Relaxed structures: amorphous La64Ti24Hf6Zr6 oxide

A learned potential made each cell by melting and quenching, and DFT then relaxed it at 0 K.

A cell of the glass, with its volume free (Hf2La24O62Ti9Zr2), relaxed in r2SCAN+rVV10:
99
Lattice="11.3892 0 0 0 11.3892 0 0 0 11.3892" pbc="T T T"
O 6.045 2.447 0.04
La 10.369 5.871 0.013
Ti 7.309 10.235 0.272
Ti 7.758 2.119 0.559
O 0.984 2.945 0.626
Ti 6.187 6.885 0.591
O 3.426 2.05 0.692
O 0.303 0.447 0.808
O 9.051 10.007 0.78
O 2.156 8.876 0.889
O 8.021 6.358 1.036
O 4.419 7.379 1.066
O 9.611 2.291 1.222
O 6.66 8.738 1.177
O 7.421 0.497 1.265
O 10.7 7.845 1.254
Ti 1.758 1.365 1.47
O 1.853 6.093 1.732
O 5.87 5.337 1.812
La 4.222 9.672 1.981
La 5.008 2.839 2.207
O 2.9 0.104 2.325
O 7.482 3.194 2.257
Ti 7.788 4.977 2.444
La 8.839 8.243 2.404
La 9.762 0.482 2.731
O 9.665 5.216 2.738
La 0.928 4.189 2.918
La 0.931 7.981 3.031
O 1.021 1.797 3.091
O 3.28 3.983 3.273
La 4.048 6.224 3.256
O 11.335 10.278 3.389
O 3.093 8.508 3.691
O 8.218 10.096 3.822
O 7.356 5.279 4.183
O 5.881 7.68 4.319
O 10.337 7.888 4.26
O 5.375 2.089 4.371
La 1.865 11.288 4.44
O 1.595 5.987 4.603
O 9.36 1.483 4.753
O 5.013 10.262 4.83
Hf 6.833 9.416 5.052
La 9.532 5.951 5.164
La 7.47 2.852 5.262
O 0.862 3.531 5.332
La 3.55 3.274 5.562
O 4.765 5.55 5.56
La 10.185 9.839 5.58
Ti 6.34 6.483 5.792
O 8.03 7.908 5.794
O 0.076 0.518 5.899
Ti 10.872 2.352 5.927
O 9.549 3.755 5.926
La 3.44 8.456 6.061
O 1.229 9.429 6.148
O 2.922 1.109 6.168
Ti 1.392 5.366 6.364
La 5.131 0.442 6.578
O 7.236 10.485 6.701
O 7.649 5.623 6.815
O 5.514 3.029 6.895
O 11.136 5.779 6.983
O 2.263 6.795 7.172
O 5.632 7.566 7.241
O 2.491 4.28 7.5
O 7.869 2.192 7.57
O 3.848 10.181 7.616
O 11.005 2.382 7.701
O 9.823 9.267 7.862
La 1.382 0.055 7.971
La 9.266 4.153 8.299
La 0.409 7.797 8.281
La 7.991 7.789 8.316
La 8.585 0.176 8.548
Ti 6.247 2.803 8.545
La 4.552 5.622 8.716
O 5.919 0.859 8.954
O 6.927 4.343 9.114
O 4.478 3.099 9.345
O 9.534 6.484 9.338
O 1.251 9.632 9.299
La 4.883 9.335 9.419
O 3.531 7.63 9.645
O 10.711 0.347 9.702
O 2.638 1.117 9.665
La 2.025 3.466 9.75
O 7.417 9.836 9.884
O 10.843 3.831 10.107
O 6.173 7.017 10.216
O 8.594 1.96 10.298
Zr 4.496 1.319 10.473
O 0.756 7.002 10.465
O 3.165 5.206 10.565
Zr 10.678 1.96 10.951
La 0.121 9.711 11.233
O 5.147 10.806 11.322
Hf 2.571 7.009 11.353

A cell of the glass, with its volume free (Hf2La24O64Ti9Zr3), relaxed in r2SCAN+rVV10:
102
Lattice="11.5105 0 0 0 11.5105 0 0 0 11.5105" pbc="T T T"
O 10.52 8.704 0.259
O 7.983 7.705 0.428
O 8.459 1.19 0.517
O 10.896 11.402 0.845
O 9.937 3.626 0.894
La 9.648 6.187 1.149
O 0.697 2.24 1.166
O 6.228 5.681 1.17
La 3.846 6.024 1.253
O 6.916 10.355 1.338
O 3.636 0.674 1.386
Hf 10.214 1.672 1.483
O 0.35 7.235 1.689
O 4.393 8.217 1.663
O 1.546 4.893 1.75
La 6.222 0.913 1.981
O 2.275 10.008 2.088
La 6.731 8.264 2.246
O 7.192 3.196 2.35
La 11.451 9.534 2.392
O 4.477 4.281 2.749
La 2.535 2.995 2.762
Ti 3.219 11.39 2.945
Zr 6.406 4.859 3.048
Ti 0.844 6.17 3.025
O 8.099 6.301 2.97
O 9.123 9.742 3.036
O 10.093 1.278 3.47
O 4.731 10.46 3.464
O 1.639 0.811 3.581
O 10.765 5.398 3.603
O 2.611 6.265 3.62
O 7.5 0.3 3.846
O 4.286 1.492 3.837
O 5.308 6.867 3.92
La 3.35 8.439 3.891
O 0.658 7.865 4.171
Ti 9.191 11.141 4.194
O 1.502 3.714 4.714
O 11.069 10.418 4.744
La 10.766 3.282 4.789
La 9.008 6.32 5.078
O 2.188 10.106 5.161
O 6.869 5.316 5.28
Hf 0.932 0.232 5.358
La 6.341 10.501 5.409
Ti 4.24 1.849 5.605
Ti 5.836 7.102 5.661
O 7.4 8.108 5.669
La 2.88 5.291 5.806
O 4.77 8.683 5.787
O 4.514 3.57 5.904
O 8.659 10.753 5.943
Zr 0.544 8.606 6.015
O 2.649 1.137 6.261
O 11.358 1.632 6.386
O 5.404 0.841 6.54
O 9.616 4.345 6.469
O 10.36 7.623 6.561
O 2.079 7.637 6.75
O 4.918 6.21 7.063
La 3.345 10.307 7.293
O 0.745 10.412 7.279
La 6.454 4.346 7.527
La 8.737 9.043 7.638
O 2.058 4.81 7.892
O 6.226 10.164 7.855
La 1.945 2.449 8.182
La 9.815 1.778 8.276
O 7.85 6.315 8.282
La 10.141 5.628 8.534
O 4.482 3.028 8.569
O 7.645 2.492 8.841
O 3.382 0.37 8.986
La 5.664 0.928 9.033
La 3.282 6.656 8.966
O 11.091 8.514 9.016
O 3.915 8.957 8.972
Ti 0.033 10.496 9.022
O 9.69 10.864 9.027
O 11.003 3.518 9.155
O 0.38 0.814 9.305
Ti 5.789 9.198 9.364
O 7.586 8.64 9.602
O 5.914 4.839 9.905
Ti 4.376 3.589 10.272
Zr 7.119 6.64 10.31
O 5.278 7.576 10.448
O 1.15 9.989 10.431
O 2.532 2.675 10.469
O 11.32 6.255 10.53
O 5.63 10.537 10.503
O 8.692 5.37 10.641
O 3.29 5.061 10.747
Ti 0.316 8.045 10.682
O 2.181 7.636 10.937
O 5.425 2.369 11.16
La 0.769 4.165 11.172
La 1.681 0.644 11.336
La 7.649 3.404 11.363
La 3.572 9.423 11.472
La 8.695 10.22 11.454

A cell of the glass, with its volume free (Hf3La24O64Ti9Zr2), relaxed in r2SCAN+rVV10:
102
Lattice="11.4162 0 0 0 11.4162 0 0 0 11.4162" pbc="T T T"
O 1.902 9.592 0.082
La 1.156 2.394 0.217
O 11.29 0.162 0.401
La 7.604 6.246 0.374
Ti 11.31 9.757 0.377
O 7.394 3.773 0.511
Hf 7.493 9.829 0.571
O 10.443 3.495 0.729
La 4.164 11.13 0.752
La 4.904 3.724 0.864
O 2.535 6.8 1.037
La 0.274 5.754 1.173
O 9.49 9.859 1.403
O 4.106 8.822 1.506
O 7.302 8.115 1.609
O 8.26 1.596 1.688
O 0.283 8.355 1.662
Ti 2.248 8.478 1.715
Hf 8.865 3.63 1.982
O 6.293 10.753 2.012
O 1.892 3.95 2.082
O 9.145 5.66 2.113
O 4.104 1.65 2.186
O 5.842 5.65 2.178
La 10.222 0.386 2.798
O 0.909 1.563 2.817
O 2.577 10.66 2.82
La 9.543 7.985 3.042
O 10.049 2.804 3.427
La 5.632 8.695 3.407
La 6.423 1.285 3.486
O 7.367 3.557 3.469
La 3.01 5.649 3.536
O 2.329 7.955 3.501
Zr 2.782 1.138 3.677
O 0.464 5.447 3.671
Hf 0.574 3.419 3.761
Ti 6.184 5.17 3.953
O 4.812 4.006 4.119
O 11.329 10.133 4.238
O 7.688 8.46 4.323
O 8.379 0.394 4.479
O 5.141 6.68 4.591
Zr 1.938 9.652 4.617
O 4.542 1.083 4.842
O 2.207 2.807 4.868
O 4.028 9.466 5.112
O 10.117 7.561 5.193
O 2.317 0.051 5.533
La 8.793 3.369 5.482
O 7.39 5.342 5.455
O 11.142 3.617 5.647
O 2.491 5.826 5.722
La 0.292 6.093 6.092
O 6.167 10.796 6.119
Ti 4.359 11.042 6.232
Ti 8.012 0.174 6.301
O 6.996 2.012 6.281
La 4.286 3.134 6.273
La 8.029 7.482 6.293
O 1.478 8.631 6.371
La 10.728 9.691 6.489
La 3.9 7.485 6.705
O 9.664 1.028 6.796
O 8.446 9.869 6.984
La 0.677 2.027 7.16
O 4.367 5.175 7.541
O 4.403 0.979 7.611
O 8.294 3.816 7.784
O 6.104 7.659 7.793
O 4.062 9.833 7.757
O 10.156 7.702 7.913
O 0.366 4.74 8.041
O 0.434 11.115 8.015
O 2.711 2.793 8.105
Ti 7.292 2.297 8.184
O 7.555 0.471 8.294
La 6.387 5.345 8.495
La 6.363 9.877 8.587
O 5.681 2.934 8.732
La 2.044 9.837 8.983
La 2.41 5.016 9.087
O 2.892 7.48 9.096
Ti 3.919 1.898 9.232
La 9.896 0.336 9.412
O 11.299 2.159 9.427
O 8.376 6.199 9.361
La 10.149 4.279 9.622
Ti 9.547 7.704 9.63
O 8.419 2.368 9.858
O 3.113 0.495 10.067
O 10.8 9.376 10.116
O 8.094 8.702 10.282
O 3.418 3.203 10.583
O 5.447 5.668 10.688
O 0.938 4.579 10.758
O 5.645 9.694 10.847
O 8.053 0.048 10.94
La 4.301 7.624 10.905
O 10.238 6.653 10.953
O 5.708 1.623 11.291
Ti 7.508 1.773 11.369

A cell of the glass, with its volume free (Hf2La24O62Ti9Zr2), relaxed in r2SCAN+rVV10:
99
Lattice="11.3956 0 0 0 11.3956 0 0 0 11.3956" pbc="T T T"
O 10.49 7.54 0.017
O 1.26 4.907 0.286
La 2.826 8.808 0.319
La 3.819 5.173 0.632
O 6.775 7.032 0.725
Ti 10.69 9.247 0.831
O 7.894 1.539 0.901
O 2.015 11.159 0.946
La 7.604 10.677 0.963
O 3.638 2.93 1.133
La 8.935 6.437 1.424
O 11.311 2.541 1.46
O 8.2 4.29 1.614
Ti 0.671 4.146 1.766
O 3.575 7.162 1.838
O 0.866 8.758 1.835
O 9.263 8.886 1.956
O 5.731 9.366 1.958
O 4.449 0.802 2.225
O 10.868 10.995 2.34
O 10.876 5.243 2.571
Zr 5.798 7.28 2.59
La 6.811 2.752 2.666
O 5.32 5.245 2.65
O 2.198 4.302 2.852
Zr 1.516 10.645 2.878
Hf 3.214 2.415 3.04
O 3.367 9.821 3.149
Ti 5.1 10.755 3.103
O 7.001 0.04 3.173
La 1.335 6.918 3.222
O 7.688 6.971 3.52
O 1.723 1.158 3.61
La 10.513 1.694 3.625
O 4.858 2.739 4.077
O 8.54 2.771 4.18
La 9.954 9.36 4.258
O 10.703 7.101 4.522
O 5.147 7.466 4.491
O 0.94 9.401 4.51
La 9.202 5.044 4.635
La 4.39 5.108 4.772
O 5.059 10.928 4.928
O 2.454 6.612 5.144
O 2.771 3.227 5.246
O 9.86 0.299 5.31
O 11.093 3.597 5.3
La 7.394 0.227 5.533
O 6.86 4.975 5.523
La 3.402 9.026 5.487
La 6.985 7.465 6.081
O 8.231 9.449 6.107
Ti 1.304 3.672 6.175
La 4.055 1.416 6.407
O 6.49 2.302 6.523
La 0.311 7.085 6.65
O 9.253 6.612 6.796
O 2.889 10.998 6.768
Ti 6.904 3.978 7.054
O 4.98 8.017 7.169
O 1.536 5.083 7.331
La 10.173 1.843 7.436
O 1.137 2.396 7.402
O 8.864 4.03 7.366
O 4.973 4.418 7.466
O 2.153 8.311 7.455
O 5.763 11.343 7.482
O 8.234 0.658 8.003
O 7.111 5.859 8.163
Ti 9.05 5.631 8.321
La 3.441 6.537 8.255
O 11.004 8.602 8.376
La 1.52 10.399 8.464
O 10.865 0.072 8.699
Ti 6.543 1.127 8.656
La 9.098 9.911 8.68
O 10.851 6.002 8.917
La 5.315 9.528 8.913
O 4.604 1.92 8.952
O 6.896 3.024 8.966
Ti 4.991 3.716 9.19
La 1.032 3.909 9.524
O 7.361 8.426 9.454
O 3.372 4.424 9.677
O 10.361 2.727 9.796
Ti 0.169 7.606 9.905
O 3.446 10.271 9.992
O 6.443 0.058 10.13
O 1.87 7.068 10.088
O 4.741 7.348 10.065
O 1.742 1.674 10.168
Hf 6.677 6.624 10.164
O 8.56 5.681 10.279
O 5.814 4.676 10.614
O 0.64 9.382 10.66
La 8.353 3.326 10.907
La 11.305 0.823 11.146
La 3.662 1 11.147
O 9.613 10.39 11.129

A cell of the glass, with its volume free (Hf2La24O62Ti9Zr2), relaxed in r2SCAN+rVV10:
99
Lattice="11.5041 0 0 0 11.5041 0 0 0 11.5041" pbc="T T T"
O 5.186 2.086 0.239
O 0.655 10.233 0.153
Hf 0.399 3.81 0.494
O 9.395 9.585 0.595
La 1.789 7.159 0.787
O 6.48 10.563 0.953
O 8.57 0.772 1.062
La 3.691 3.717 1.099
O 5.648 7.425 1.089
O 0.908 1.991 1.448
La 4.235 9.84 1.371
Ti 11.029 9.852 1.463
O 7.952 3.388 1.585
O 1.728 4.89 1.792
O 8.797 6.302 1.786
La 7.722 8.371 1.9
La 6.564 1.475 1.953
O 0.013 8.177 1.979
La 10.06 1.873 2.312
O 10.909 4.208 2.417
O 3.2 7.637 2.578
O 5.07 4.784 2.757
O 11.039 11.129 2.845
O 2.521 10.344 2.893
Zr 4.963 6.74 3.081
O 4.85 0.366 3.218
La 7.74 4.66 3.387
O 2.715 3.139 3.461
Ti 1.012 4.079 3.472
La 1.861 0.852 3.611
La 10.556 6.779 3.584
O 5.468 9.082 3.551
O 6.898 6.803 3.676
O 8.965 8.76 3.855
O 6.458 2.778 4.191
O 0.078 2.484 4.347
O 8.903 1.4 4.43
Ti 5.399 10.68 4.435
O 0.94 5.465 4.564
La 2.652 8.787 4.554
O 0.356 8.51 4.811
O 9.326 4.102 5.003
O 4.343 6.469 5.037
La 10.132 10.364 5.112
La 4.291 3.852 5.16
O 6.817 11.363 5.459
Ti 7.154 1.757 5.556
Ti 10.145 2.495 5.604
O 4.034 10.53 5.555
La 7.609 7.817 5.687
O 1.43 11.466 5.833
O 9.818 6.822 5.963
O 2.675 2.613 6.298
O 5.576 2.162 6.589
O 10.417 0.752 6.659
O 8.24 2.436 6.834
La 0.51 7.407 6.79
O 6.618 5.707 6.947
O 5.773 8.523 6.874
O 2.839 7.815 7.036
O 8.665 9.48 6.981
La 3.642 0.723 7.132
O 10.749 3.342 7.137
Hf 4.686 6.773 7.107
La 9.085 5.021 7.251
O 11.372 9.758 7.358
Ti 0.528 11.485 7.395
O 3.995 4.844 7.484
La 6.74 10.411 7.937
La 1.759 3.576 8.17
O 0.329 5.448 8.236
La 5.903 3.845 8.611
O 1.979 11.064 8.574
O 0.529 1.56 8.681
La 9.63 1.974 8.915
O 4.691 10.909 8.898
O 4.729 7.2 9.139
La 3.083 9.093 9.124
La 9.86 9.187 9.14
O 4.118 2.087 9.172
O 8.179 3.909 9.193
O 9.546 6.666 9.35
O 0.636 7.891 9.519
Ti 11.266 6.337 9.696
O 7.646 9.433 9.812
O 9.66 11.372 9.831
O 6.814 0.731 9.885
Ti 4.906 0.866 10.261
La 1.405 0.758 10.745
O 1.826 3.308 10.693
O 6.143 5.3 10.667
Ti 4.946 6.686 10.931
O 10.266 3.086 11.123
Zr 8.003 10.996 11.122
O 3.489 8.344 11.22
O 3.557 11.495 11.237
La 8.492 4.872 11.346
O 3.54 5.679 11.403
O 11.428 5.721 11.384

A cell of the glass, with its volume free (Hf2La24O64Ti9Zr3), relaxed in r2SCAN+rVV10:
102
Lattice="11.5085 0 0 0 11.5085 0 0 0 11.5085" pbc="T T T"
Ti 4.098 6.264 0.013
O 6.16 1.115 0.165
Zr 0.947 3.894 0.21
Ti 3.345 9.693 0.173
La 8.884 1.96 0.354
La 4.126 2.733 0.462
O 0.477 5.896 0.546
O 1.965 8.41 0.634
Ti 6.588 10.994 0.739
O 8.508 11.133 0.796
O 10.632 3.489 1.003
O 4.949 9.873 1.02
O 2.25 11.029 1.076
O 6.878 7.836 1.505
Zr 0.39 9.766 1.543
O 5.965 3.468 1.593
Ti 8.775 7.931 1.732
O 4.04 6.435 1.799
O 2.094 3.995 1.855
O 8.841 6.071 1.899
O 10.818 8.169 2.212
La 6.432 5.543 2.323
O 3.747 1.578 2.467
La 1.687 6.632 2.459
O 8.776 1.771 2.729
O 10.829 11.032 2.714
O 6.76 11.19 2.654
Ti 2.869 0.011 2.903
Zr 8.869 11.237 3.101
O 8.469 9.117 3.207
O 1.846 9.641 3.176
La 6.361 2.017 3.319
La 9.98 3.881 3.338
La 5.755 8.916 3.421
O 4.257 10.762 3.668
O 7.739 4.111 3.873
La 2.504 3.17 4.029
O 2.089 0.717 4.434
O 6.069 6.579 4.42
O 2.331 5.451 4.461
O 4.851 3.346 4.567
O 10.143 5.887 4.661
O 0.94 7.572 4.697
La 10.133 8.359 4.74
O 0.215 3.272 4.835
Ti 1.915 9.076 4.899
O 8.96 0.025 5.092
O 3.62 8.364 5.067
O 6.292 9.855 5.404
O 0.174 9.956 5.518
O 6.394 1.521 5.726
La 7.818 5.477 5.683
La 11.443 0.88 5.815
La 4.151 6.144 5.882
La 4.321 11.222 5.921
La 0.478 5.576 6.058
O 8.335 7.754 6.329
Ti 5.034 2.998 6.354
O 3.334 3.856 6.522
Ti 7.993 1.033 6.619
O 9.542 2.054 6.573
O 2.295 9.946 6.717
O 5.97 4.477 6.959
O 11.026 7.847 7.109
Hf 6.918 9.151 7.137
O 4.272 1.577 7.357
O 9.633 5.208 7.413
Ti 0.465 9.449 7.429
O 2.419 6.439 7.719
O 5.68 7.632 7.711
O 7.773 11.081 7.684
O 5.227 10.27 7.839
O 0.845 1.911 7.937
O 11.033 10.824 8.052
O 7.411 2.128 8.224
Hf 9.337 7.088 8.158
La 3.631 8.684 8.33
La 10.174 2.987 8.595
La 2.57 3.38 8.66
O 8.23 8.722 8.741
O 1.346 9.083 9.005
La 5.773 0.631 9.162
La 6.669 4.239 9.284
O 7.983 6.211 9.474
O 4.761 2.882 9.726
O 0.393 4.419 9.709
O 10.593 7.145 9.683
La 1.073 0.217 9.893
La 1.265 6.889 9.946
La 9.319 10.357 10.027
O 3.42 10.611 10.129
O 10.221 1.175 10.157
O 8.634 3.707 10.393
La 6.71 7.925 10.503
O 6.811 10.302 10.497
O 4.064 7.89 10.612
O 1.941 2.276 10.841
O 2.92 5.034 10.855
O 5.751 5.671 11.195
La 9.692 5.658 11.222
O 11.331 10.296 11.236
O 8.95 8.229 11.494
